Relaxed structures: ZrSSe on PdS2

In the stack, the two sheets are strained by up to about 3% to share a cell.

The stack (Pd12S39Se15Zr15), relaxed in r2SCAN+rVV10:
81
Lattice="11.1263 0 0 -5.5632 16.195 0 0 0 21.5285" pbc="T T F"
S 4.95 3.249 7.01
S -0.627 3.259 6.985
S 2.168 4.849 7.009
S 7.719 4.846 6.988
S -0.616 8.654 7.019
S 4.947 8.653 7.015
S -3.4 10.245 6.995
S 2.163 10.248 7.027
S -0.612 14.046 7.029
S 4.938 14.056 6.999
S -3.393 15.643 7.014
S 2.159 15.642 7.026
Pd 0.001 -0.001 7.649
Pd 2.787 2.706 7.654
Pd 8.344 2.706 7.657
Pd 0.001 5.394 7.653
Pd 5.566 5.396 7.659
Pd -2.783 8.103 7.661
Pd 2.785 8.102 7.667
Pd 0.001 10.794 7.685
Pd 5.567 10.797 7.656
Pd -2.78 13.499 7.667
Pd 2.783 13.5 7.678
Pd -0.001 16.192 7.685
S 0.617 2.148 8.241
S 3.391 0.557 8.301
S 8.962 0.563 8.288
S 6.175 2.154 8.302
S 3.407 5.954 8.28
S 8.951 5.951 8.262
S 0.618 7.533 8.284
S 6.175 7.549 8.297
S -2.181 11.34 8.293
S 3.41 11.349 8.296
S 0.614 12.946 8.321
S 6.176 12.957 8.273
Se 0.303 2.328 11.548
Se 4.014 2.333 11.497
Se 7.741 2.331 11.513
Se -1.53 5.56 11.54
Se 2.146 5.562 11.518
Se 5.878 5.562 11.491
Se 0.306 8.815 11.522
Se 4.015 8.802 11.488
Se 7.735 8.806 11.498
Se 2.16 12.047 11.522
Se 5.873 12.033 11.525
Se -1.538 12.055 11.527
Se -3.408 15.273 11.5
Se 0.313 15.282 11.49
Se 4.026 15.268 11.509
Zr 0.31 0.161 13.141
Zr 4.018 0.165 13.115
Zr 7.729 0.164 13.124
Zr 2.163 3.404 13.145
Zr 5.874 3.402 13.127
Zr 4.017 6.643 13.116
Zr 7.73 6.645 13.129
Zr -1.542 9.885 13.141
Zr 2.165 9.883 13.133
Zr 5.874 9.875 13.13
Zr -3.399 13.122 13.141
Zr 0.312 13.126 13.147
Zr 4.021 13.119 13.142
Zr 9.587 3.405 13.161
Zr 0.312 6.648 13.152
S 2.174 1.246 14.525
S 9.575 1.241 14.534
S 5.871 1.251 14.514
S 0.315 4.497 14.548
S 4.024 4.496 14.52
S 7.718 4.496 14.528
S -1.552 7.737 14.531
S 2.176 7.733 14.526
S 5.871 7.726 14.518
S -3.402 10.967 14.526
S 0.313 10.976 14.531
S 4.02 10.962 14.525
S -1.546 14.221 14.526
S 2.166 14.216 14.529
S 5.875 14.206 14.537
